Relaxed surfaces of Al11KO22Na10 (Cm)

Miller indices refer to the conventional cell with roughly a = 5.5 Å, b = 38.2 Å, c = 5.2 Å, beta = 89.6°. A slab's termination, or an adsorbate's site, needn't be the most stable one. Unless it was free, the lattice is the bulk crystal's, which may come from another functional.

A (010) slab (11 Al, 1 K, 10 Na and 22 O atoms), relaxed in r2SCAN:
44
Lattice="5.2058 0 0 0.0663 5.5527 0 0 0 33.5568" pbc="T T F"
O 3.111 5.029 7.925
Na 0.181 5.291 7.941
O 0.984 3.071 8.49
Al 2.623 3.55 8.507
O 3.572 2.683 9.641
Na 2.744 0.639 9.801
Al 0.103 2.508 9.895
O 0.441 0.79 10.151
O 0.491 3.549 11.291
Al 0.131 5.287 11.519
Na 2.827 3.268 11.796
O 3.614 5.48 11.838
O 0.95 0.284 12.936
Al 2.664 0.322 13.297
Na 0.133 2.369 13.34
O 3.111 1.913 13.924
O 3.109 4.651 14.486
Na 0.112 5.134 14.92
Al 2.641 3.11 15.121
O 0.911 3.06 15.376
K 2.691 0.3 16.778
O 0.074 0.696 16.778
Al 0.069 2.39 16.778
O 3.475 2.938 16.778
O 0.911 3.06 18.18
Al 2.641 3.11 18.436
Na 0.112 5.134 18.637
O 3.109 4.651 19.07
O 3.111 1.913 19.633
Na 0.133 2.369 20.217
Al 2.664 0.322 20.26
O 0.95 0.284 20.621
O 3.614 5.48 21.718
Na 2.827 3.268 21.761
Al 0.131 5.287 22.038
O 0.491 3.549 22.266
O 0.441 0.79 23.405
Al 0.103 2.508 23.662
Na 2.744 0.639 23.756
O 3.572 2.683 23.915
O 0.984 3.071 25.067
Al 2.623 3.55 25.05
O 3.111 5.029 25.632
Na 0.181 5.291 25.616

A (130) slab (33 Al, 3 K, 30 Na and 66 O atoms), relaxed in r2SCAN with the first 51 atoms held:
132
Lattice="5.2058 0 0 0.0995 20.7337 0 0 0 30.2571" pbc="T T F"
O 1.147 10.329 12.126
Na 0.245 8.232 12.283
Al 2.863 10.019 12.307
Al 0.288 14.019 12.934
O 1.167 15.538 12.871
Al 2.894 15.888 12.865
O 3.765 14.366 12.971
Na 2.94 1.134 13.351
Al 0.321 19.906 13.384
O 3.246 4.251 13.506
K 2.892 6.827 13.687
O 3.798 19.697 13.664
O 0.598 0.869 13.778
Na 0.245 4.843 13.77
O 3.308 10.093 14.014
O 0.276 6.987 14.051
Na 0.325 10.807 14.203
O 3.287 16.907 14.266
Na 3.007 12.666 14.356
O 0.664 13.16 14.449
O 1.2 18.83 14.459
Na 0.398 16.696 14.7
Al 2.927 18.589 14.712
Al 2.863 3.65 15.101
O 1.147 3.307 15.206
Al 0.26 1.797 15.265
O 3.742 2.15 15.327
Al 0.269 7.667 15.602
Al 2.841 9.477 15.592
O 1.111 9.22 15.651
O 3.674 7.886 16.1
Al 0.326 13.626 16.14
Na 3.021 15.539 16.159
O 3.308 4.856 16.311
O 3.808 13.432 16.442
O 3.32 18.929 16.411
O 0.709 15.311 16.549
Na 0.432 19.392 16.549
Na 2.955 0.515 16.685
O 0.643 0.957 16.782
O 1.111 6.651 16.778
O 3.313 10.67 16.754
Al 2.841 6.434 16.927
Na 0.325 4.512 16.964
O 1.214 12.56 17.211
Na 0.312 10.462 17.368
Al 2.929 12.25 17.392
Al 2.96 18.118 17.95
Al 0.354 16.25 18.019
O 1.233 17.769 17.956
O 3.831 16.597 18.056
O 3.583 12.218 7.82
O 0.947 13.48 7.772
Na 2.813 20.432 8.095
K 2.895 4.711 8.156
Al 5.224 12.127 8.226
Al 2.585 13.533 8.194
O 3.098 2.013 8.34
Na 0.222 7.211 8.453
Na 0.169 2.642 8.567
O 3.733 17.456 8.585
O 0.263 4.88 8.827
O 3.203 7.663 8.825
Al 0.127 17.939 8.839
O 0.691 19.518 8.767
O 3.103 14.7 9.306
Na 2.895 9.822 9.365
O 0.672 11.105 9.381
O 1.102 16.714 9.516
Al 2.822 16.455 9.675
Na 0.171 14.756 9.892
Al 2.808 1.573 9.98
O 1.084 1.208 10.198
Al 0.266 20.493 10.235
O 3.745 20.73 10.242
Al 2.779 7.181 10.431
Al 0.221 5.378 10.478
O 1.043 6.938 10.603
O 3.633 5.61 10.989
Al 0.248 11.385 11.107
O 3.311 2.633 11.278
O 3.728 11.22 11.327
Na 2.888 13.253 11.264
O 3.312 16.71 11.336
O 0.609 13.108 11.432
O 3.205 8.474 11.588
Na 2.947 19.175 11.593
O 1.056 4.374 11.657
O 0.641 19.488 11.673
Al 2.792 4.206 11.829
Na 0.318 17.292 11.804
Na 0.255 2.332 11.973
Al 0.292 1.383 18.48
Na 3.013 3.259 18.512
O 3.293 6.539 18.605
O 3.773 1.129 18.723
K 3.056 9.089 18.684
O 0.64 3.108 18.767
Na 0.336 7.025 18.872
O 3.344 12.105 19.13
O 0.472 9.211 19.265
Na 0.317 13.177 19.327
O 3.346 19.059 19.369
O 1.186 0.283 19.5
O 0.73 15.416 19.552
Al 2.911 0.039 19.825
Na 0.426 18.923 19.835
Na 2.742 16.685 20.042
Al 2.927 5.822 20.178
O 1.22 5.512 20.293
Al 0.372 3.914 20.362
O 3.857 4.391 20.408
Al 2.861 11.681 20.747
Al 0.302 9.889 20.809
O 1.131 11.441 20.945
O 3.687 10.061 21.245
Al 0.43 15.954 21.256
O 3.378 7.131 21.375
O 3.3 0.23 21.502
O 1.091 17.517 21.452
Na 0.384 0.821 21.645
O 0.778 2.986 21.732
Al 2.717 8.648 21.67
O 3.935 15.724 21.663
Na 3.036 2.577 21.787
O 3.434 12.825 21.948
Na 0.265 6.476 22.048
Al 2.901 14.452 21.982
Na 2.92 18.768 21.981
O 1.08 8.851 22.057
O 1.249 14.663 22.221
Na 0.363 12.697 22.626

A (041) slab (33 Al, 3 K, 30 Na and 66 O atoms), relaxed in r2SCAN with the first 61 atoms held:
132
Lattice="5.5531 0 0 2.6522 21.654 0 0 0 30.336" pbc="T T F"
O 3.164 17.054 12.018
Al 0.604 2.801 12.092
O 2.301 2.297 12.241
Na 5.31 8.583 12.344
O 5.852 12.492 12.363
Al 6.016 14.35 12.429
O 6.423 18.759 12.358
Al 5.376 20.158 12.71
O 3.226 7.827 12.896
O 3.657 19.741 12.91
Na 3.481 4.197 12.964
Na 2.517 9.997 13.067
O 2.012 14.681 13.127
O 4.824 15.169 13.427
Al 3.226 15.917 13.351
O 5.653 3.638 13.552
Na 8.069 21.648 13.617
Na 6.229 5.86 13.897
Al 5.33 11.624 13.947
O 6.008 9.993 14.004
O 3.636 11.61 13.971
Na 6.167 17.268 14.216
O 5.939 20.981 14.156
Na 2.641 1.507 14.446
O 2.903 5.607 14.642
Al 3.288 7.316 14.571
Na 2.517 13.241 14.846
O 2.841 16.776 14.829
Na 3.419 18.949 15.116
Al 5.501 3.072 15.215
O 4.886 7.653 15.243
O 0.511 1.411 15.299
Al 6.078 8.935 15.396
O 6.008 12.453 15.353
O 2.074 8.168 15.493
Na 5.31 14.61 15.649
O 3.781 3.128 15.674
Al 6.095 20.434 15.824
O 5.591 18.753 15.903
Al 2.725 4.515 16.012
O 0.994 4.121 16.205
K 3.27 10.351 16.269
O 7.792 20.58 16.329
Al 2.663 16.208 16.487
O 3.226 14.551 16.583
Al 0.666 0.299 16.657
O 5.015 21.448 16.805
Na 5.372 6.08 16.909
O 5.914 9.99 16.927
O 6.485 16.257 16.923
Al 6.078 11.848 16.994
Al 5.439 17.656 17.274
Na 3.543 1.694 17.528
O 3.288 5.325 17.46
O 3.719 17.239 17.475
Na 2.579 7.494 17.631
O 2.074 12.179 17.692
Al 3.288 13.414 17.915
O 4.886 12.667 17.992
O 0.162 1.136 18.116
Na 2.578 19.145 18.181
Na 5.257 10.829 8.003
O 3.128 10.458 8.261
Na 2.485 12.539 8.535
Na 3.47 6.65 8.559
O 5.58 6.147 8.899
O 3.578 14.394 9.107
Na 5.284 2.496 9.173
O 5.893 12.536 9.441
O 3.241 1.786 9.535
Na 6.18 8.162 9.586
Al 5.13 14.065 9.605
Na 6.373 20.186 9.626
Al 3.216 9.867 9.887
Na 2.581 3.865 10.075
O 2.849 8.167 10.082
Na 2.485 16.101 10.086
O 2.713 19.195 10.188
Al 5.45 5.583 10.535
O 4.882 10.153 10.54
O 5.994 3.916 10.729
O 5.94 15.027 10.773
Na 3.402 21.318 10.754
O 2.076 10.772 10.9
Al 6.042 11.414 10.854
O 3.701 5.644 11.018
Al 3.377 1.301 11.198
Na 5.233 17.227 11.267
Al 2.673 7.028 11.448
O 5.545 21.259 11.354
O 0.927 6.663 11.561
O 5.105 1.411 11.702
K 3.195 12.844 11.829
Al 2.594 18.733 11.861
O 6.065 7.488 18.446
O 3.686 9.165 18.417
Al 5.371 9.085 18.534
Na 0.667 3.518 18.68
Na 6.233 14.62 18.734
O 5.995 18.483 18.714
O 2.967 3.19 19.229
Al 3.385 4.93 19.17
Na 5.419 20.66 19.177
Na 2.517 10.661 19.331
O 2.905 14.232 19.411
O 5.023 5.15 19.668
Al 5.547 0.64 19.804
Na 3.34 16.381 19.831
Al 6.14 6.481 19.922
O 6.074 9.956 19.884
O 3.154 20.601 19.887
O 2.193 5.81 20.038
O 3.847 0.711 20.224
Al 2.672 1.933 20.314
Al 6.12 17.964 20.404
O 5.615 16.286 20.468
Na 5.423 11.926 20.605
O 1.081 1.607 20.748
O 2.253 18.107 20.856
Al 3.43 19.312 20.958
Al 2.675 13.651 21.081
O 3.136 11.973 21.215
O 5.777 7.481 21.314
O 5.037 18.983 21.304
O 6.507 13.796 21.404
Al 6.104 9.175 21.49
Al 5.323 14.988 21.536
K 3.275 7.02 22.043
O 3.733 14.706 21.989
Al 3.356 10.533 22.124
O 2.121 9.42 22.228
O 4.947 10.12 22.413

A (150) slab (33 Al, 3 K, 30 Na and 66 O atoms), relaxed in r2SCAN with the first 48 atoms held:
132
Lattice="5.2058 0 0 0.1658 23.5205 0 0 0 28.817" pbc="T T F"
Na 2.856 14.928 12.072
O 0.544 15.38 12.071
K 2.693 0.199 12.262
O 3.121 12.604 12.305
Na 0.233 13.085 12.34
O 0.077 0.433 12.583
O 3.213 21.165 12.643
Na 2.822 9.239 12.792
Na 0.212 21.8 12.772
Al 0.127 7.367 13.188
O 0.511 9.101 13.223
Na 2.907 18.088 13.165
Al 2.642 3.198 13.55
O 3.609 7.243 13.524
Al 0.188 16.18 13.622
O 0.565 17.921 13.639
O 0.912 2.96 13.662
O 3.666 16.037 13.94
Al 0.07 1.433 13.951
Al 2.761 12.145 13.984
O 1.034 11.805 14.065
Al 2.83 20.923 14.33
O 3.475 1.754 14.389
O 3.114 4.614 14.426
O 3.632 10.682 14.416
O 1.015 6.558 14.463
Al 0.155 10.335 14.455
O 1.114 20.611 14.507
Al 2.73 6.294 14.708
O 1.068 15.362 14.904
Al 0.227 19.149 14.891
O 3.708 19.508 14.875
Na 0.113 4.544 15.071
O 3.154 13.443 15.131
Al 2.794 15.181 15.203
O 0.912 0.695 15.318
O 3.275 22.362 15.251
Al 2.642 0.516 15.511
Na 0.266 13.33 15.6
Na 0.292 22.167 15.963
Na 2.874 9.321 16.136
O 0.532 9.824 16.12
O 3.176 6.735 16.358
Na 0.193 7.473 16.388
Na 2.922 18.205 16.555
O 0.61 18.657 16.554
K 2.759 3.476 16.745
O 3.187 15.881 16.788
K 2.806 20.044 7.222
Na 0.14 9.113 7.641
O 3.087 8.864 7.818
O 0.153 20.448 7.952
O 3.043 17.679 8.096
Na 0.137 18.198 8.132
Na 2.746 6.507 8.205
Na 2.834 15.253 8.547
O 0.459 6.002 8.821
O 0.973 23.088 8.948
O 3.466 4.121 9.106
Al 5.127 4.441 9.169
O 0.579 14.85 9.2
Al 0.188 21.499 9.268
Al 2.598 23.295 9.324
Al 2.727 8.936 9.5
O 3.575 12.995 9.489
Al 5.238 13.287 9.526
O 0.981 8.636 9.728
O 2.943 1.321 9.797
Al 2.768 17.702 9.796
O 3.609 21.96 9.836
O 0.872 3.299 9.992
Al 0.076 7.216 10.106
O 1.05 17.486 10.136
Al 2.604 3.024 10.174
O 3.564 7.501 10.185
O 0.998 12.183 10.375
Na 5.173 1.177 10.459
Al 0.159 16.049 10.481
O 3.64 16.319 10.489
O 3.117 10.284 10.597
Al 2.738 11.984 10.682
O 3.271 19.117 10.747
O 1.046 21.023 10.751
Al 2.751 20.723 11.019
Na 0.177 10.161 11.147
Na 0.21 18.964 11.527
Na 2.761 6.101 11.694
O 0.476 6.476 11.673
O 3.088 3.354 11.841
Na 0.058 4.222 12.089
Na 0.291 16.326 16.884
O 3.132 0.99 17.099
O 0.187 3.755 17.138
Na 0.113 1.566 17.247
Na 2.896 12.378 17.254
O 0.611 12.28 17.606
Al 0.195 10.572 17.695
O 3.674 10.393 17.894
Na 2.971 21.303 17.864
Al 2.693 6.604 18.097
O 0.593 21.147 18.138
O 0.966 6.277 18.247
Al 0.268 19.405 18.153
O 1.112 14.976 18.439
Al 2.832 15.246 18.42
Al 0.107 4.769 18.502
O 3.737 19.203 18.481
Al 2.742 0.684 18.785
O 3.746 13.83 18.768
O 1.035 0.374 18.879
O 3.505 5.044 18.888
O 1.099 9.752 18.95
Al 0.273 13.458 18.886
O 3.23 7.894 19.063
Al 2.85 9.653 19.281
Al 2.776 18.086 19.343
O 1.136 18.457 19.347
O 3.834 22.856 19.346
Al 0.358 22.4 19.444
O 3.306 16.507 19.623
O 3.184 2.213 19.671
Al 2.558 3.786 19.667
Na 0.156 7.925 19.754
O 0.898 4 19.926
Na 0.179 15.683 20.409
Na 0.121 1.688 20.471
O 0.655 13.138 20.531
Na 2.947 12.606 20.629
O 3.332 10.356 20.762
Na 0.343 10.939 20.911
O 0.798 22.091 21.057
Na 3.014 21.965 21.288
